Relaxed structures from a DFT study of these cases:
- HfCl4 adsorbed on a full inhibitor layer of benzenethiol (bound by PhSH → C6H5* + S* + ½ H2; 1.9 per nm²) on bare Ru(0001)
- the reaction [S]* + HfCl4 → Cl* + [S]HfCl3* at a full inhibitor layer of benzenethiol (bound by PhSH → C6H5* + S* + ½ H2; 1.9 per nm²) on bare Ru(0001)
- the reaction HfCl4 → HfCl3* + Cl* at a full inhibitor layer of benzenethiol (bound by PhSH → C6H5* + S* + ½ H2; 1.9 per nm²) on bare Ru(0001)
- HfCl4 adsorbed on a full inhibitor layer of benzenethiol (bound by PhSH → C6H5* + S* + ½ H2; 1.9 per nm²), less one molecule per cell, on bare Ru(0001)
- the reaction HfCl4 → HfCl3* + Cl* at a full inhibitor layer of benzenethiol (bound by PhSH → C6H5* + S* + ½ H2; 1.9 per nm²), less one molecule per cell, on bare Ru(0001)

They can include metastable forms and reference structures, such as a clean host or a free molecule. Learned potentials proposed many of the starting structures, and made any amorphous part.

A slab (C12Cl4H10HfRu100S2), relaxed in r2SCAN+rVV10 with the first 50 atoms held:
129
Lattice="13.485 0 0 -6.7425 11.6784 0 0 0 25" pbc="T T F"
Ru 0 1.557 6
Ru 2.697 1.557 6
Ru 5.394 1.557 6
Ru 8.091 1.557 6
Ru 10.788 1.557 6
Ru -1.349 3.893 6
Ru 1.348 3.893 6
Ru 4.045 3.893 6
Ru 6.742 3.893 6
Ru 9.439 3.893 6
Ru -2.697 6.229 6
Ru 0 6.229 6
Ru 2.697 6.229 6
Ru 5.394 6.229 6
Ru 8.091 6.229 6
Ru -4.046 8.564 6
Ru -1.349 8.564 6
Ru 1.348 8.564 6
Ru 4.045 8.564 6
Ru 6.742 8.564 6
Ru -5.394 10.9 6
Ru -2.697 10.9 6
Ru 0 10.9 6
Ru 2.697 10.9 6
Ru 5.394 10.9 6
Ru 1.348 0.779 8.126
Ru 4.045 0.779 8.126
Ru 6.742 0.779 8.126
Ru 9.439 0.779 8.126
Ru 12.136 0.779 8.126
Ru 0 3.114 8.126
Ru 2.697 3.114 8.126
Ru 5.394 3.114 8.126
Ru 8.091 3.114 8.126
Ru 10.788 3.114 8.126
Ru -1.349 5.45 8.126
Ru 1.348 5.45 8.126
Ru 4.045 5.45 8.126
Ru 6.742 5.45 8.126
Ru 9.439 5.45 8.126
Ru -2.697 7.786 8.126
Ru 0 7.786 8.126
Ru 2.697 7.786 8.126
Ru 5.394 7.786 8.126
Ru 8.091 7.786 8.126
Ru -4.046 10.121 8.126
Ru -1.349 10.121 8.126
Ru 1.348 10.121 8.126
Ru 4.045 10.121 8.126
Ru 6.742 10.121 8.126
Ru 10.785 1.54 10.229
Ru -0.009 1.569 10.24
Ru 2.695 1.56 10.227
Ru 5.401 1.57 10.246
Ru 6.741 3.901 10.244
Ru 9.431 3.894 10.235
Ru -2.706 6.224 10.244
Ru 0.009 6.231 10.227
Ru 2.694 6.228 10.246
Ru 8.083 6.231 10.241
Ru -4.047 8.559 10.237
Ru -1.34 8.569 10.235
Ru 2.686 10.9 10.242
Ru 5.41 10.905 10.198
Ru 8.094 1.555 10.251
Ru -1.35 3.905 10.255
Ru 1.357 3.886 10.253
Ru 4.047 3.887 10.267
Ru 5.392 6.229 10.261
Ru 1.351 8.568 10.287
Ru 4.037 8.557 10.256
Ru 6.73 8.57 10.267
Ru -5.376 10.897 10.258
Ru -2.706 10.893 10.259
Ru 0 10.894 10.257
Ru 6.761 0.749 12.281
Ru 1.279 0.79 12.347
Ru 4.089 0.779 12.316
Ru 9.431 0.783 12.344
Ru 12.116 0.761 12.318
Ru 0.003 3.111 12.275
Ru 5.418 3.12 12.334
Ru 8.096 3.128 12.329
Ru 10.78 3.101 12.292
Ru -1.328 5.408 12.344
Ru 1.358 5.416 12.273
Ru 4.014 5.447 12.29
Ru 6.761 5.466 12.326
Ru 2.679 7.733 12.345
Ru -0.035 7.759 12.327
Ru 5.426 7.781 12.348
Ru 8.076 7.832 12.277
Ru -2.734 7.852 12.349
Ru -1.331 10.126 12.284
Ru 4.073 10.134 12.273
Ru 6.718 10.13 12.281
Ru 2.696 3.103 12.362
Ru 9.432 5.443 12.361
Ru -4.066 10.143 12.373
Ru 1.358 10.152 12.377
S 10.798 1.61 14.047
C -2.997 6.078 13.993
C -4.092 11.397 14.02
S 6.766 3.929 14.058
C 1.387 0.336 14.416
C 3.856 0.448 14.42
C -1.793 5.378 14.431
C -3.105 7.471 14.408
C 1.326 1.76 14.506
C 2.537 2.559 14.534
C -0.605 7.57 14.487
C -1.899 8.226 14.502
C 3.783 1.858 14.599
C -0.597 6.133 14.552
Hf 3.762 9.38 14.673
H 0.396 2.219 14.84
H -1.85 4.359 14.794
Cl 2.723 7.115 14.762
H -4.046 7.881 14.763
Cl 5.893 8.019 14.758
H -6.19 11.41 14.765
H -2.016 11.595 14.794
H 0.306 5.645 14.906
H 0.224 8.098 14.942
H -1.947 9.254 14.854
Cl 1.446 10.306 14.895
H 4.652 2.388 14.97
H 2.489 3.54 14.998
Cl 4.647 10.779 16.357

A slab (C12Cl4H10HfRu100S2), relaxed in r2SCAN+rVV10 with the first 50 atoms held:
129
Lattice="13.485 0 0 -6.7425 11.6784 0 0 0 25" pbc="T T F"
Ru 0 1.557 6
Ru 2.697 1.557 6
Ru 5.394 1.557 6
Ru 8.091 1.557 6
Ru 10.788 1.557 6
Ru -1.349 3.893 6
Ru 1.348 3.893 6
Ru 4.045 3.893 6
Ru 6.742 3.893 6
Ru 9.439 3.893 6
Ru -2.697 6.229 6
Ru 0 6.229 6
Ru 2.697 6.229 6
Ru 5.394 6.229 6
Ru 8.091 6.229 6
Ru -4.046 8.564 6
Ru -1.349 8.564 6
Ru 1.348 8.564 6
Ru 4.045 8.564 6
Ru 6.742 8.564 6
Ru -5.394 10.9 6
Ru -2.697 10.9 6
Ru 0 10.9 6
Ru 2.697 10.9 6
Ru 5.394 10.9 6
Ru 1.348 0.779 8.126
Ru 4.045 0.779 8.126
Ru 6.742 0.779 8.126
Ru 9.439 0.779 8.126
Ru 12.136 0.779 8.126
Ru 0 3.114 8.126
Ru 2.697 3.114 8.126
Ru 5.394 3.114 8.126
Ru 8.091 3.114 8.126
Ru 10.788 3.114 8.126
Ru -1.349 5.45 8.126
Ru 1.348 5.45 8.126
Ru 4.045 5.45 8.126
Ru 6.742 5.45 8.126
Ru 9.439 5.45 8.126
Ru -2.697 7.786 8.126
Ru 0 7.786 8.126
Ru 2.697 7.786 8.126
Ru 5.394 7.786 8.126
Ru 8.091 7.786 8.126
Ru -4.046 10.121 8.126
Ru -1.349 10.121 8.126
Ru 1.348 10.121 8.126
Ru 4.045 10.121 8.126
Ru 6.742 10.121 8.126
Ru 10.793 1.537 10.229
Ru -0.001 1.573 10.24
Ru 2.695 1.567 10.223
Ru 8.088 1.556 10.245
Ru 6.743 3.9 10.242
Ru 9.435 3.887 10.246
Ru -2.705 6.227 10.241
Ru 0.014 6.23 10.231
Ru 8.089 6.224 10.249
Ru 4.033 8.548 10.235
Ru -4.048 8.56 10.23
Ru -1.341 8.568 10.231
Ru -0.001 10.904 10.238
Ru 5.408 10.913 10.215
Ru 5.396 1.577 10.259
Ru -1.351 3.902 10.259
Ru 1.355 3.894 10.253
Ru 4.05 3.892 10.266
Ru 2.693 6.237 10.264
Ru 5.394 6.224 10.267
Ru 1.355 8.56 10.289
Ru 6.742 8.564 10.253
Ru -5.373 10.902 10.262
Ru -2.712 10.895 10.257
Ru 2.698 10.884 10.264
Ru 1.289 0.796 12.33
Ru 4.073 0.786 12.312
Ru 6.748 0.752 12.299
Ru 9.438 0.803 12.331
Ru 12.118 0.788 12.303
Ru 0.006 3.132 12.278
Ru 5.415 3.138 12.34
Ru 8.101 3.123 12.322
Ru 10.786 3.076 12.311
Ru -1.33 5.419 12.317
Ru 1.378 5.44 12.289
Ru 4.012 5.474 12.297
Ru 5.41 7.747 12.289
Ru -0.031 7.756 12.341
Ru 8.071 7.811 12.28
Ru -1.351 10.116 12.261
Ru 1.297 10.135 12.336
Ru 4.122 10.083 12.296
Ru 6.744 10.115 12.275
Ru 2.701 3.118 12.366
Ru 9.442 5.431 12.362
Ru 6.766 5.503 12.362
Ru 2.697 7.786 12.385
Ru -2.744 7.864 12.364
Ru -4.075 10.158 12.381
C -2.965 6.067 13.987
C -4.115 11.448 14.017
S 10.787 1.477 14.147
S 6.788 3.932 14.052
C 1.388 0.438 14.411
C 3.854 0.461 14.415
C -1.706 5.451 14.407
C -3.169 7.444 14.408
Cl 5.444 9.601 14.392
C 1.38 1.863 14.503
C 2.611 2.616 14.537
C -0.564 6.3 14.543
C -0.683 7.726 14.496
C -2.025 8.287 14.501
C 3.832 1.872 14.596
Hf 3.041 10.75 14.62
Cl 0.537 11.046 14.581
H -4.144 7.786 14.748
H 0.463 2.357 14.822
H -1.691 4.442 14.805
H -6.206 11.548 14.766
H -2.04 11.579 14.792
H 0.375 5.88 14.897
Cl 2.619 8.224 14.852
H -2.154 9.302 14.868
H 4.72 2.368 14.966
H 2.597 3.605 14.984
H 0.108 8.307 14.953
Cl 3.3 11.068 16.957

A slab (C12H10Ru100S2), relaxed in r2SCAN+rVV10 with the first 50 atoms held:
124
Lattice="13.485 0 0 -6.7425 11.6784 0 0 0 22.5" pbc="T T F"
Ru 0 1.557 6
Ru 2.697 1.557 6
Ru 5.394 1.557 6
Ru 8.091 1.557 6
Ru 10.788 1.557 6
Ru -1.349 3.893 6
Ru 1.348 3.893 6
Ru 4.045 3.893 6
Ru 6.742 3.893 6
Ru 9.439 3.893 6
Ru -2.697 6.229 6
Ru 0 6.229 6
Ru 2.697 6.229 6
Ru 5.394 6.229 6
Ru 8.091 6.229 6
Ru -4.046 8.564 6
Ru -1.349 8.564 6
Ru 1.348 8.564 6
Ru 4.045 8.564 6
Ru 6.742 8.564 6
Ru -5.394 10.9 6
Ru -2.697 10.9 6
Ru 0 10.9 6
Ru 2.697 10.9 6
Ru 5.394 10.9 6
Ru 1.348 0.779 8.126
Ru 4.045 0.779 8.126
Ru 6.742 0.779 8.126
Ru 9.439 0.779 8.126
Ru 12.136 0.779 8.126
Ru 0 3.114 8.126
Ru 2.697 3.114 8.126
Ru 5.394 3.114 8.126
Ru 8.091 3.114 8.126
Ru 10.788 3.114 8.126
Ru -1.349 5.45 8.126
Ru 1.348 5.45 8.126
Ru 4.045 5.45 8.126
Ru 6.742 5.45 8.126
Ru 9.439 5.45 8.126
Ru -2.697 7.786 8.126
Ru 0 7.786 8.126
Ru 2.697 7.786 8.126
Ru 5.394 7.786 8.126
Ru 8.091 7.786 8.126
Ru -4.046 10.121 8.126
Ru -1.349 10.121 8.126
Ru 1.348 10.121 8.126
Ru 4.045 10.121 8.126
Ru 6.742 10.121 8.126
Ru 10.786 1.545 10.228
Ru -0.008 1.565 10.24
Ru 2.694 1.561 10.226
Ru 5.399 1.573 10.239
Ru 6.739 3.899 10.244
Ru 9.43 3.891 10.246
Ru -2.708 6.226 10.245
Ru 0.017 6.231 10.234
Ru 2.695 6.235 10.249
Ru -4.049 8.559 10.232
Ru -1.337 8.572 10.235
Ru -0.002 10.894 10.244
Ru 5.399 10.898 10.242
Ru 8.098 1.556 10.256
Ru -1.353 3.899 10.255
Ru 1.358 3.889 10.251
Ru 4.048 3.888 10.254
Ru 5.395 6.229 10.256
Ru 8.084 6.229 10.255
Ru 1.349 8.562 10.251
Ru 4.042 8.56 10.254
Ru 6.736 8.57 10.262
Ru -5.385 10.894 10.25
Ru -2.705 10.894 10.257
Ru 2.695 10.901 10.256
Ru 6.769 0.726 12.284
Ru 1.276 0.785 12.341
Ru 4.088 0.782 12.315
Ru 12.127 0.753 12.313
Ru 0.004 3.118 12.276
Ru 5.406 3.126 12.338
Ru 8.098 3.128 12.333
Ru 10.78 3.093 12.316
Ru -1.326 5.415 12.316
Ru 1.389 5.447 12.294
Ru 4.003 5.492 12.293
Ru 2.713 7.788 12.301
Ru 5.385 7.779 12.306
Ru 8.045 7.831 12.293
Ru -2.733 7.858 12.347
Ru -1.31 10.131 12.29
Ru 1.357 10.145 12.298
Ru 4.043 10.073 12.295
Ru 6.708 10.098 12.294
Ru 9.382 0.748 12.365
Ru 2.699 3.109 12.364
Ru 9.451 5.443 12.379
Ru 6.754 5.516 12.361
Ru 0.009 7.771 12.356
Ru -4.075 10.146 12.377
S 10.788 1.525 14.043
S 6.769 3.94 14.044
C -2.925 6.096 13.991
C -4.1 11.409 14.019
C 1.379 0.348 14.413
C 3.845 0.467 14.417
C -1.686 5.439 14.412
C -3.067 7.486 14.41
C 1.313 1.772 14.501
C 2.52 2.573 14.53
C -0.513 6.241 14.54
C -0.569 7.675 14.5
C -1.889 8.283 14.496
C 3.769 1.878 14.593
H -6.2 11.418 14.744
H 0.38 2.231 14.828
H -1.702 4.424 14.79
H -4.021 7.87 14.758
H -1.981 9.31 14.843
H -2.023 11.619 14.788
H 0.41 5.776 14.883
H 4.636 2.411 14.963
H 2.468 3.559 14.982
H 0.242 8.228 14.964

A slab (C12Cl4H10HfRu100S2), relaxed in r2SCAN+rVV10 with the first 50 atoms held:
129
Lattice="13.485 0 0 -6.7425 11.6784 0 0 0 25" pbc="T T F"
Ru 0 1.557 6
Ru 2.697 1.557 6
Ru 5.394 1.557 6
Ru 8.091 1.557 6
Ru 10.788 1.557 6
Ru -1.349 3.893 6
Ru 1.348 3.893 6
Ru 4.045 3.893 6
Ru 6.742 3.893 6
Ru 9.439 3.893 6
Ru -2.697 6.229 6
Ru 0 6.229 6
Ru 2.697 6.229 6
Ru 5.394 6.229 6
Ru 8.091 6.229 6
Ru -4.046 8.564 6
Ru -1.349 8.564 6
Ru 1.348 8.564 6
Ru 4.045 8.564 6
Ru 6.742 8.564 6
Ru -5.394 10.9 6
Ru -2.697 10.9 6
Ru 0 10.9 6
Ru 2.697 10.9 6
Ru 5.394 10.9 6
Ru 1.348 0.779 8.126
Ru 4.045 0.779 8.126
Ru 6.742 0.779 8.126
Ru 9.439 0.779 8.126
Ru 12.136 0.779 8.126
Ru 0 3.114 8.126
Ru 2.697 3.114 8.126
Ru 5.394 3.114 8.126
Ru 8.091 3.114 8.126
Ru 10.788 3.114 8.126
Ru -1.349 5.45 8.126
Ru 1.348 5.45 8.126
Ru 4.045 5.45 8.126
Ru 6.742 5.45 8.126
Ru 9.439 5.45 8.126
Ru -2.697 7.786 8.126
Ru 0 7.786 8.126
Ru 2.697 7.786 8.126
Ru 5.394 7.786 8.126
Ru 8.091 7.786 8.126
Ru -4.046 10.121 8.126
Ru -1.349 10.121 8.126
Ru 1.348 10.121 8.126
Ru 4.045 10.121 8.126
Ru 6.742 10.121 8.126
Ru 10.787 1.546 10.226
Ru -0.007 1.564 10.237
Ru 2.694 1.562 10.23
Ru 5.396 1.569 10.239
Ru 8.093 1.55 10.244
Ru 6.736 3.883 10.211
Ru 9.434 3.896 10.241
Ru -2.707 6.221 10.245
Ru 0.017 6.226 10.235
Ru 8.088 6.237 10.239
Ru 4.046 8.546 10.237
Ru -4.045 8.558 10.225
Ru -1.337 8.577 10.228
Ru 1.342 8.561 10.249
Ru -0.009 10.904 10.245
Ru 2.691 10.909 10.248
Ru 5.403 10.899 10.243
Ru -1.349 3.902 10.255
Ru 1.361 3.891 10.254
Ru 4.05 3.896 10.286
Ru 2.704 6.228 10.275
Ru 5.396 6.23 10.294
Ru 6.746 8.556 10.265
Ru -5.382 10.894 10.261
Ru -2.709 10.893 10.259
Ru 6.763 0.741 12.278
Ru 1.274 0.792 12.349
Ru 4.084 0.776 12.309
Ru 9.401 0.789 12.334
Ru 12.116 0.769 12.305
Ru 0.009 3.107 12.272
Ru 5.426 3.117 12.32
Ru 8.105 3.123 12.308
Ru 10.785 3.085 12.303
Ru -1.317 5.407 12.349
Ru 1.351 5.432 12.289
Ru -2.717 7.847 12.324
Ru -0.024 7.766 12.325
Ru 2.679 7.809 12.298
Ru 8.099 7.821 12.29
Ru -1.319 10.136 12.286
Ru 1.346 10.141 12.307
Ru 4.013 10.113 12.264
Ru 6.745 10.11 12.285
Ru 2.687 3.092 12.361
Ru 6.812 5.448 12.361
Ru 9.458 5.445 12.378
Ru 3.996 5.47 12.389
Ru 5.424 7.851 12.372
Ru -4.051 10.136 12.374
C -2.906 6.054 13.994
C -4.091 11.392 14.016
S 10.78 1.535 14.053
S 6.782 3.827 14.102
Cl 2.622 9.36 14.249
C 1.368 0.289 14.407
C 3.832 0.483 14.419
C -1.718 5.335 14.442
C -2.976 7.459 14.398
C 1.259 1.71 14.496
C 2.444 2.544 14.535
C -0.501 6.067 14.531
C -0.477 7.51 14.48
C -1.756 8.185 14.5
C 3.709 1.89 14.608
Hf 6.09 6.314 14.67
Cl 5.847 8.77 14.685
H -6.189 11.333 14.742
H 0.315 2.139 14.828
H -1.786 4.314 14.797
H -3.899 7.877 14.785
H -1.787 9.216 14.849
H -2.025 11.657 14.793
H 0.401 5.557 14.872
H 0.368 8.016 14.935
H 4.556 2.451 14.985
H 2.357 3.521 14.994
Cl 3.799 5.639 14.994
Cl 7.665 6.36 16.431

A slab (C12Cl4H10HfRu100S2), relaxed in r2SCAN+rVV10 with the first 50 atoms held:
129
Lattice="13.485 0 0 -6.7425 11.6784 0 0 0 25" pbc="T T F"
Ru 0 1.557 6
Ru 2.697 1.557 6
Ru 5.394 1.557 6
Ru 8.091 1.557 6
Ru 10.788 1.557 6
Ru -1.349 3.893 6
Ru 1.348 3.893 6
Ru 4.045 3.893 6
Ru 6.742 3.893 6
Ru 9.439 3.893 6
Ru -2.697 6.229 6
Ru 0 6.229 6
Ru 2.697 6.229 6
Ru 5.394 6.229 6
Ru 8.091 6.229 6
Ru -4.046 8.564 6
Ru -1.349 8.564 6
Ru 1.348 8.564 6
Ru 4.045 8.564 6
Ru 6.742 8.564 6
Ru -5.394 10.9 6
Ru -2.697 10.9 6
Ru 0 10.9 6
Ru 2.697 10.9 6
Ru 5.394 10.9 6
Ru 1.348 0.779 8.126
Ru 4.045 0.779 8.126
Ru 6.742 0.779 8.126
Ru 9.439 0.779 8.126
Ru 12.136 0.779 8.126
Ru 0 3.114 8.126
Ru 2.697 3.114 8.126
Ru 5.394 3.114 8.126
Ru 8.091 3.114 8.126
Ru 10.788 3.114 8.126
Ru -1.349 5.45 8.126
Ru 1.348 5.45 8.126
Ru 4.045 5.45 8.126
Ru 6.742 5.45 8.126
Ru 9.439 5.45 8.126
Ru -2.697 7.786 8.126
Ru 0 7.786 8.126
Ru 2.697 7.786 8.126
Ru 5.394 7.786 8.126
Ru 8.091 7.786 8.126
Ru -4.046 10.121 8.126
Ru -1.349 10.121 8.126
Ru 1.348 10.121 8.126
Ru 4.045 10.121 8.126
Ru 6.742 10.121 8.126
Ru 10.786 1.546 10.225
Ru -0.006 1.564 10.236
Ru 2.694 1.562 10.229
Ru 5.396 1.57 10.239
Ru 8.092 1.55 10.245
Ru 6.737 3.884 10.212
Ru 9.434 3.896 10.24
Ru -2.707 6.222 10.245
Ru 0.017 6.226 10.233
Ru 8.088 6.238 10.24
Ru 4.046 8.547 10.239
Ru -4.046 8.559 10.227
Ru -1.338 8.575 10.227
Ru 1.342 8.562 10.247
Ru -0.01 10.905 10.245
Ru 2.69 10.909 10.248
Ru 5.403 10.899 10.243
Ru -1.35 3.902 10.254
Ru 1.362 3.89 10.254
Ru 4.05 3.897 10.284
Ru 2.705 6.229 10.274
Ru 5.395 6.23 10.294
Ru 6.747 8.557 10.267
Ru -5.382 10.895 10.26
Ru -2.71 10.893 10.259
Ru 6.761 0.742 12.279
Ru 4.082 0.778 12.304
Ru 9.401 0.789 12.333
Ru 12.114 0.77 12.304
Ru 0.009 3.11 12.272
Ru 5.424 3.118 12.32
Ru 8.104 3.123 12.308
Ru 10.785 3.088 12.303
Ru -1.319 5.41 12.341
Ru 1.352 5.434 12.288
Ru -0.023 7.765 12.324
Ru 2.679 7.81 12.297
Ru 8.098 7.824 12.291
Ru -2.72 7.851 12.331
Ru -1.322 10.135 12.285
Ru 1.346 10.142 12.306
Ru 4.013 10.114 12.265
Ru 6.746 10.111 12.286
Ru 1.272 0.795 12.352
Ru 2.687 3.093 12.362
Ru 6.809 5.449 12.363
Ru 9.457 5.445 12.378
Ru 3.996 5.47 12.388
Ru 5.425 7.85 12.373
Ru -4.052 10.139 12.375
C -2.915 6.064 13.994
C -4.095 11.398 14.017
S 10.778 1.538 14.051
S 6.78 3.823 14.102
Cl 2.618 9.359 14.247
C 1.359 0.283 14.407
C 3.823 0.501 14.413
C -1.714 5.362 14.436
C -3.006 7.465 14.402
C 1.236 1.703 14.494
C 2.414 2.548 14.536
C -0.509 6.113 14.535
C -0.508 7.554 14.479
C -1.798 8.211 14.498
C 3.685 1.908 14.605
Hf 6.092 6.304 14.678
Cl 5.829 8.756 14.701
H -6.194 11.32 14.739
H 4.713 0.007 14.788
H 0.288 2.124 14.826
H -1.767 4.341 14.794
H -3.938 7.871 14.781
H -1.845 9.241 14.845
H 0.4 5.617 14.874
H 0.332 8.075 14.926
H 4.527 2.476 14.981
H 2.316 3.525 14.993
Cl 3.802 5.625 14.995
Cl 7.66 6.344 16.443
